Relaxed structures: amorphous Nb45Ti28Ge18Si9 oxide

A learned potential made each cell by melting and quenching, and DFT then relaxed it at 0 K.

A cell of the glass, with its volume free (Ge5Nb14O69Si3Ti9), relaxed in r2SCAN+rVV10:
100
Lattice="11.0648 0 0 0 11.0648 0 0 0 11.0648" pbc="T T T"
Nb 1.736 1.924 0.169
O 0.987 5.404 0.228
Ge 10.29 10.498 0.185
O 6.94 8.132 0.299
O 0.592 0.449 0.465
O 7.508 2.59 0.498
O 3.336 1.006 0.793
Si 8.126 4.217 0.776
Ti 10.476 6.054 0.922
O 2.992 7.033 1.11
O 6.636 0.504 1.249
Ti 6.422 9.609 1.199
O 8.612 5.75 1.507
O 9.993 9.73 1.738
O 4.791 9.233 1.845
O 1.159 2.646 1.933
Nb 3.365 10.478 1.999
O 0.339 7.104 2.123
Ti 7.471 1.825 2.377
O 4.182 3.247 2.37
O 8.212 3.6 2.36
O 1.902 9.685 2.438
Ge 2.002 6.74 2.549
O 7.294 9.4 2.83
O 8.85 0.885 2.975
O 10.516 4.719 3.052
O 2.1 5.087 3.179
Ge 9.941 10.57 3.282
O 3.964 0.578 3.387
Nb 0.929 3.637 3.464
Nb 8.623 5.376 3.512
O 6.386 2.286 3.832
Nb 4.417 2.391 3.827
O 6.752 5.054 3.809
O 8.635 7.152 3.777
O 2.754 7.521 3.92
O 0.249 0.294 4.027
Nb 7.652 8.789 4.502
O 2.548 2.693 4.648
O 9.437 9.501 4.571
O 10.995 2.739 4.859
O 6.208 7.683 5.079
Ti 6.727 4.095 5.329
Si 11.015 1.184 5.374
O 8.701 4.814 5.412
O 4.806 3.843 5.475
O 6.816 10.36 5.462
Ti 3.204 7.579 5.643
O 4.079 9.289 5.6
O 9.576 0.735 6.021
O 4.355 1.043 6.103
Ti 2.744 1.919 6.333
O 7.28 2.574 6.33
O 2.535 5.796 6.28
O 11.042 5.952 6.279
O 1.194 0.989 6.41
O 8.205 7.468 6.481
Nb 5.228 10.347 6.485
O 6.432 5.28 6.717
O 1.826 8.171 6.676
Ti 9.336 6.081 6.832
Ge 6.378 7.23 6.85
O 4.56 6.81 6.867
Nb 4.219 4.813 7.142
Nb 8.417 1.567 7.302
O 2.953 3.357 7.384
Nb 1.258 6.638 7.593
O 6.061 8.9 7.605
O 10.072 2.539 7.665
O 10.427 7.397 8.109
O 4.254 10.583 8.216
O 7.377 0.406 8.332
O 8.811 5.048 8.307
O 5.202 4.291 8.646
O 0.468 4.836 8.733
O 6.695 6.712 8.686
O 2.863 5.675 8.757
Ti 6.922 4.924 9
O 8.064 2.674 9.124
Nb 10.067 3.58 9.205
O 8.386 8.708 9.188
O 1.633 7.667 9.345
Si 9.888 8.17 9.445
O 2.446 1.117 9.458
Ti 6.625 8.494 9.606
Nb 4.01 0.277 9.846
O 4.673 7.815 9.801
O 5.351 1.624 9.929
Ge 1.853 4.785 9.908
O 10.764 9.454 9.942
O 0.254 2.561 10.082
Nb 7.174 1.12 10.28
O 6.068 10.245 10.332
Nb 3.056 7.95 10.516
O 2.703 3.476 10.612
O 8.86 0.288 10.713
O 9.935 7.106 10.668
O 7.033 4.883 10.766
O 3.146 9.807 10.909
O 9.563 4.183 11.027

A cell of the glass, with its volume free (Ge6Nb14O69Si3Ti8), relaxed in r2SCAN+rVV10:
100
Lattice="11.0155 0 0 0 11.0155 0 0 0 11.0155" pbc="T T T"
O 3.279 5.865 0.402
O 7.183 6.196 0.367
Nb 10.751 0.683 0.479
O 7.802 3.644 0.63
O 7.466 10.651 0.76
Ge 7.238 8.903 0.923
O 5.112 1.011 1.148
Si 9.345 3.477 1.112
O 2.633 8.894 1.172
O 1.205 1.577 1.346
O 9.597 1.899 1.342
Ti 6.24 4.817 1.388
Ti 3.952 7.295 1.382
O 10.408 10.239 1.464
O 8.571 8.319 1.881
O 5.777 8.664 1.882
O 5.151 6.088 2.302
O 5.444 3.47 2.402
O 9.656 4.233 2.487
O 2.226 6.79 2.486
Nb 5.364 1.664 2.877
Nb 2.067 8.969 2.879
Nb 1.678 2.099 3.13
O 1.578 3.987 3.14
O 0.17 8.429 3.148
O 7.252 5.073 3.154
Nb 9.464 9.425 3.156
O 1.76 10.816 3.312
O 3.454 2.005 3.392
O 3.827 8.39 3.407
O 7.034 1.337 3.481
Ge 2.24 5.536 3.685
Ti 5.612 9.05 3.73
O 9.487 0.176 3.826
O 7.435 9.79 3.787
O 4.943 10.826 3.857
Nb 9.084 4.943 4.163
O 9.748 6.578 4.202
O 3.839 5.26 4.344
Nb 5.708 5.443 4.358
O 6.272 7.322 4.62
O 0.735 1.687 4.742
O 1.309 6.18 5.017
Nb 7.986 0.307 5.132
O 5.675 3.576 5.135
Ti 0.207 7.633 5.15
O 9.626 8.908 5.053
O 10.368 4.045 5.204
O 1.466 9.068 5.208
Ti 1.416 10.969 5.281
O 2.99 0.584 5.504
O 8.348 2.181 5.499
O 7.727 4.945 5.628
O 4.934 9.123 5.686
Ti 4.693 10.927 5.827
O 6.253 0.798 5.988
Ge 7.125 3.297 6.091
O 7.364 9.434 6.291
O 5.269 6.151 6.454
Ti 6.127 7.983 6.598
O 9.295 10.903 6.647
Ti 0.179 3.366 6.675
O 10.552 7.53 6.844
O 1.957 3.074 7.021
Nb 9.1 8.779 7.014
O 1.119 10.909 7.335
O 10.378 2.069 7.578
O 7.791 7.449 7.632
O 3.989 10.823 7.569
O 7.033 3.167 7.803
O 10.885 4.711 7.905
O 4.453 3.754 8.021
Ge 4.731 5.496 7.975
O 5.267 8.26 8.22
Nb 10.328 0.341 8.384
Ge 2.892 3.115 8.497
O 9.735 9.518 8.619
O 3.333 6.224 8.719
Nb 2.533 10.875 8.673
O 6.219 5.555 8.911
O 3.063 1.576 9.296
O 8.487 4.742 9.409
O 2.983 9.201 9.381
Nb 10.498 5.312 9.61
Si 4.594 8.863 9.579
Nb 6.925 3.578 9.673
Nb 7.649 6.713 9.662
O 9.549 6.931 9.741
O 0.793 0.16 9.84
O 2.167 4.085 9.753
O 9.499 0.948 9.92
O 6.754 1.7 9.915
Si 2.514 5.667 10.036
O 5.205 10.332 9.956
O 1.032 6.327 10.061
O 7.325 8.504 10.231
O 5.519 4.077 10.807
O 4.717 7.808 10.774
Ge 6.169 0.412 10.898
O 10.418 4.02 11.01

A cell of the glass, with its volume free (Ge6Nb14O69Si2Ti9), relaxed in r2SCAN+rVV10:
100
Lattice="11.0491 0 0 0 11.0491 0 0 0 11.0491" pbc="T T T"
Ge 10.173 2.566 0.076
O 5.251 4.517 0.068
O 6.459 7.264 0.269
Ge 1.956 10.271 0.264
Nb 3.413 4.542 0.359
O 3.577 6.598 0.396
O 0.168 10.485 0.411
Nb 1.648 7.266 0.576
Nb 6.864 5.258 0.843
O 10.352 4.045 1.045
O 9.317 1.465 1.11
Ti 8.047 8.132 1.196
O 9.831 8.557 1.239
O 2.865 0.285 1.31
O 6.645 0.332 1.344
O 8.387 6.279 1.649
O 1.567 8.909 1.606
O 4.767 8.76 1.694
O 7.681 3.896 1.833
Ge 8.158 0.728 2.133
O 3.076 4.396 2.107
O 0.905 6.526 2.149
Ge 10.91 9.732 2.151
O 5.65 5.85 2.316
Ti 9.339 4.608 2.439
O 7.272 8.845 2.715
O 9.281 10.555 2.895
Nb 3.011 0.471 3.168
O 1.006 10.785 3.209
O 4.859 0.134 3.259
O 2.807 2.255 3.352
Nb 5.158 9.242 3.396
O 7.491 1.283 3.638
O 9.643 3.318 3.687
O 11.021 8.61 3.671
O 3.282 9.347 3.849
O 9.81 5.926 3.862
O 5.354 3.653 3.97
Ti 0.444 6.692 3.984
Nb 5.619 5.773 4.124
Nb 2.85 4.076 4.203
O 1.263 4.996 4.25
O 5.423 7.63 4.43
Ge 6.383 2.366 4.534
Ti 8.285 9.655 4.466
Ti 1.489 9.505 4.622
O 7.337 5.44 4.816
O 3.874 5.541 4.821
O 6.488 10.013 5.013
O 2.477 0.205 5.186
O 1.719 7.695 5.246
O 8.33 7.987 5.197
O 0.279 1.936 5.456
Nb 9.613 2.827 5.546
O 7.704 2.861 5.549
O 5.269 1.446 5.554
Nb 8.805 6.279 5.749
O 9.185 10.462 5.737
O 2.672 3.181 5.784
O 10.621 6.911 6.016
O 0.552 9.751 6.168
Ge 5.904 0.031 6.34
Ti 1.908 1.553 6.263
O 9.746 4.415 6.447
Nb 0.864 7.864 7.119
O 9.457 1.583 7.152
O 4.717 10.271 7.328
O 7.185 0.41 7.387
Nb 10.319 10.861 7.352
O 8.146 6.101 7.497
O 0.82 0.826 7.785
O 3.134 1.641 7.768
O 2.429 8.834 7.784
O 7.473 3.244 8.087
O 1.373 6.293 8.053
O 10.636 8.848 8.179
O 1.421 3.615 8.479
Ti 8.033 1.522 8.568
Nb 8.613 4.608 8.678
Nb 3.776 9.561 8.788
Si 0.951 5.057 9.033
O 9.401 10.811 8.983
O 4.645 7.954 9.116
O 10.396 5.116 9.176
Nb 2.102 1.955 9.268
O 9.226 2.79 9.67
O 2.55 11.034 9.735
O 6.99 0.971 9.941
O 8.848 7.657 10.048
Ti 9.836 8.976 10.126
O 7.697 5.096 10.179
O 0.432 7.776 10.409
O 5.327 9.968 10.426
O 3.203 2.886 10.5
O 1.706 5.283 10.498
O 0.641 1.949 10.578
O 2.885 8.84 10.653
Si 6.687 10.752 10.88
Ti 4.837 8.022 11.001
O 7.947 9.718 11.043

A cell of the glass, with its volume free (Ge5Nb14O69Si3Ti9), relaxed in r2SCAN+rVV10:
100
Lattice="11.099 0 0 0 11.099 0 0 0 11.099" pbc="T T T"
O 2.521 0.282 0.035
O 8.543 8.748 0.139
O 0.339 2.074 0.341
Ti 10.313 5.499 0.277
Nb 10.544 8.999 0.325
O 5.798 7.938 0.52
O 1.007 5.349 0.588
O 3.637 6.363 0.581
O 5.418 3.939 0.717
O 10.418 7.192 0.962
Nb 1.956 1.687 1.203
O 2.468 3.465 1.284
O 3.631 9.282 1.307
O 9.294 1.679 1.82
O 7.568 3.884 1.847
Nb 2.358 5.301 1.893
O 3.924 1.388 2.033
Nb 4.555 7.762 2.006
O 10.031 4.723 2.139
O 10.706 9.696 2.06
O 5.828 6.148 2.379
Nb 5.55 4.203 2.597
O 6.295 0.129 2.729
Ti 9.156 3.131 2.745
O 1.276 1.028 2.795
O 3.128 6.987 2.835
O 3.804 4.471 3.035
O 1.103 5.457 3.291
O 8.564 6.456 3.326
Ti 4.677 1.165 3.546
O 5.818 8.333 3.509
O 8.447 9.327 3.63
Nb 10.422 5.98 3.741
Ge 10.209 9.399 3.691
O 5.729 2.683 3.867
O 10.6 2.787 4.046
Ti 6.953 6.699 3.974
Nb 6.726 10.059 3.982
O 10.797 7.786 4.1
O 6.406 4.972 4.394
O 8.238 3.144 4.489
O 3.166 1.443 4.554
Nb 1.406 0.737 4.73
O 10.87 10.677 4.65
O 4.867 10.556 4.811
O 2.287 10.197 5.319
O 7.435 0.025 5.364
O 10.214 5.133 5.389
Ti 9.804 3.095 5.615
Nb 6.664 3.509 5.744
O 7.339 7.12 5.739
Si 3.768 10.282 6.005
O 1.101 1.841 6.182
O 9.825 1.367 6.435
O 5.694 2.046 6.404
Ti 8.662 0.012 6.674
O 4.256 8.962 6.841
O 9.443 9.521 6.805
O 8.125 3.153 6.896
O 10.862 7.28 6.949
O 6.249 4.937 6.96
O 3.631 0.333 7.145
Ge 7.353 6.304 7.301
O 3.598 3.27 7.409
O 10.527 3.606 7.424
Ge 4.453 1.779 7.61
O 1.651 5.054 7.667
Nb 10.912 5.602 7.676
Nb 11.052 9.08 7.834
Ti 0.235 1.684 7.896
O 8.797 5.429 7.906
O 1.778 8.598 7.931
O 7.655 0.418 8.133
O 0.329 10.979 8.091
Ge 3.452 8.491 8.339
Si 2.478 3.867 8.425
O 7.187 7.544 8.507
Ti 8.861 3.52 8.716
O 3.968 6.883 8.711
O 1.532 2.601 8.829
O 9.787 1.944 9.12
O 5.076 1.408 9.201
O 7.147 3.469 9.386
O 10.383 8.568 9.401
O 10.772 5.724 9.497
Nb 6.653 0.411 9.677
O 3.26 4.421 9.737
O 3.674 9.474 9.762
O 6.47 9.724 9.907
Ge 4.22 5.827 10.088
O 5.97 5.778 10.121
Nb 7.19 7.832 10.43
O 9.194 3.9 10.686
O 10.15 10.848 10.845
O 7.728 1.209 10.906
Nb 7.194 4.434 11.047
Ti 9.722 1.426 11.073
O 8.171 6.126 11.073
O 1.357 9.006 11.068
Si 2.779 9.787 11.084

A cell of the glass, with its volume free (Ge6Nb14O69Si3Ti8), relaxed in r2SCAN+rVV10:
100
Lattice="11.4452 0 0 0 11.4452 0 0 0 11.4452" pbc="T T T"
O 6.288 0.743 0.072
Nb 7.881 1.725 0.198
O 2.851 6.803 0.32
O 0.006 10.944 0.429
O 1.342 2.027 0.494
Nb 1.895 11.276 0.509
Si 3.451 8.281 0.567
O 6.273 3.188 0.667
O 9.426 9.275 0.665
O 2.301 9.423 0.705
Ti 4.845 1.613 0.832
Si 9.904 10.831 0.803
O 3.69 0.32 1.171
O 9.838 6.11 1.206
O 9.22 2.667 1.36
O 0.006 4.073 1.521
Nb 8.816 7.689 1.487
O 7.621 4.887 1.667
O 4.432 8.315 1.846
Ti 0.823 2.581 2.238
Nb 9.731 4.462 2.156
O 7.082 7.827 2.171
O 9.6 0.009 2.277
O 7.313 1.568 2.294
O 1.516 0.58 2.521
O 4.766 2.632 2.499
Ti 6.738 3.326 2.59
O 2.195 3.351 3.114
Ti 9.145 1.546 3.177
O 9.326 7.953 3.216
O 10.82 2.345 3.372
Ge 4.183 8.77 3.492
O 3.978 10.494 3.62
O 8.333 3.495 3.674
Ge 2.562 0.048 3.826
O 10.241 5.242 3.775
Nb 3.835 3.423 4.039
O 2.706 7.979 4.019
O 3.816 5.323 4.055
Nb 7.451 7.995 4.111
O 7.669 10.031 4.134
O 5.922 3.724 4.278
O 7.513 6.17 4.439
O 5.577 8.262 4.414
O 3.246 1.451 4.653
O 1.178 5.595 4.675
Ge 2.684 6.435 4.822
O 8.744 0.975 4.876
O 1.522 10.607 4.903
O 10.482 10.183 5.181
Nb 7.362 4.496 5.458
Nb 10.997 5.101 5.507
Nb 8.67 10.648 5.519
O 8.466 8.395 5.915
O 3.618 3.451 5.988
O 9.12 4.703 6.064
O 0.209 3.486 6.326
O 6.172 5.654 6.501
O 2.884 6.681 6.521
Nb 0.473 10.532 6.463
O 10.937 6.621 6.57
O 4.975 0.92 6.849
Nb 3.304 1.777 6.786
O 1.518 0.917 6.871
O 7.048 3.209 6.85
O 7.455 10.877 7.01
O 10.531 0.41 7.126
Ti 9.717 7.878 7.182
O 1.729 9.339 7.261
O 10.628 9.308 7.535
Nb 11.176 2.112 7.572
Ge 2.729 7.96 7.711
Ge 6.239 0.287 7.92
O 4.346 8.57 7.891
O 9.544 2.848 8.089
Ge 5.699 5.711 8.15
O 3.117 2.413 8.475
Ti 7.794 3.068 8.507
O 4.108 5.442 8.689
O 8.957 7.306 8.747
O 7.085 1.468 8.906
O 6.301 7.226 8.855
O 6.817 4.686 9.121
O 5.297 10.851 9.062
O 0.545 2.251 9.191
O 2.146 7.172 9.167
Ti 5.387 9.073 9.336
Si 7.694 7.611 9.685
O 7.231 9.121 9.95
Ti 3.048 5.918 10.166
O 2.264 0.38 10.269
Nb 2.202 2.534 10.269
O 2.036 4.406 10.324
O 8.13 3.259 10.496
O 4.371 8.627 10.715
O 3.958 2.492 10.983
O 5.154 5.459 11.132
O 7.786 6.691 11.051
O 9.044 0.318 11.203
Nb 6.808 4.869 11.216

A cell of the glass, with its volume free (Ge5Nb14O69Si3Ti9), relaxed in r2SCAN+rVV10:
100
Lattice="11.2725 0 0 0 11.2725 0 0 0 11.2725" pbc="T T T"
O 9.409 0.47 0.068
O 7.247 4.024 0.143
O 10.056 3.222 0.198
O 6.684 1.391 0.513
O 2.145 8.951 0.505
O 6.55 7.018 0.732
O 8.913 5.838 0.792
O 5.001 9.201 0.808
O 8.779 8.656 0.923
O 0.163 7.31 1.031
Ge 9.65 1.789 1.198
Ti 6.698 8.918 1.33
Nb 3.438 10.077 1.346
Ge 9.741 7.255 1.392
Nb 6.838 5.403 1.468
O 5.139 4.823 1.946
O 11.174 1.557 1.987
O 4.676 0.234 2.106
O 3.048 3.018 2.108
O 7.118 10.431 2.211
O 2.203 0.185 2.322
Ti 6.485 0.875 2.271
O 2.52 5.753 2.306
O 8.404 1.895 2.45
O 10.907 5.182 2.623
O 10.897 10.061 2.716
Ti 3.511 1.511 3.044
O 5.391 2.256 3.068
Nb 3.662 4.486 3.13
O 7.71 5.521 3.137
O 6.364 8.039 3.133
O 3.367 9.26 3.121
O 9.71 7.488 3.152
Nb 0.545 0.559 3.433
Ti 1.123 5.912 3.456
Ti 9.507 5.362 3.741
O 1.179 7.66 4.024
Nb 10.953 8.825 4.035
O 1.734 1.794 4.143
O 9.455 3.66 4.253
O 4.659 5.851 4.313
O 7.034 0.889 4.36
O 10.201 0.938 4.463
O 1.981 4.71 4.51
O 3.999 0.276 4.638
Nb 8.596 2.013 4.603
O 3.82 3.039 4.642
Nb 5.68 7.319 4.664
O 1.231 10.242 4.7
Nb 3.22 9.94 4.897
Ti 5.655 2.174 5.009
O 6.998 3.268 5.107
O 10.607 6.083 5.098
O 4.546 8.589 5.426
O 9.793 9.342 5.393
Nb 1.985 3.076 5.894
O 6.925 6.784 6.015
O 0.204 3.71 6.29
O 1.404 1.314 6.621
O 8.831 2.092 6.559
Ge 10.731 5.228 6.639
O 5.232 1.652 6.723
O 2.93 10.203 6.878
O 9.05 5.18 7.144
O 2.967 3.622 7.187
O 7.969 10.369 7.164
O 0.388 9.417 7.276
Nb 9.771 9.636 7.329
O 9.367 7.742 7.598
Nb 1.423 11.01 7.58
O 0.531 6.1 7.71
Nb 7.883 6.662 7.673
O 10.419 0.233 7.803
Ge 4.792 1.258 8.321
Nb 9.32 1.733 8.266
O 6.801 8.222 8.407
O 3.082 1.173 8.707
O 5.416 10.919 8.687
Nb 7.055 10.006 8.847
O 10.911 2.659 8.884
O 7.808 0.916 9.156
O 9.128 9.684 9.248
O 8.429 3.258 9.333
Si 0.575 6.011 9.328
O 5.434 2.45 9.442
O 7.635 5.843 9.362
O 1.29 11.01 9.479
O 10.37 5.472 9.827
O 1.445 4.771 9.931
O 0.979 7.479 9.861
Si 2.35 0.785 10.144
Ti 6.978 2.32 10.307
Ti 0.39 3.325 10.367
Ti 8.751 4.805 10.357
O 1.569 2.048 10.791
O 7.312 9.926 10.804
Ge 9.234 9.999 11.016
O 3.362 0.082 11.132
O 10.959 9.552 11.052
Si 0.761 8.382 11.2
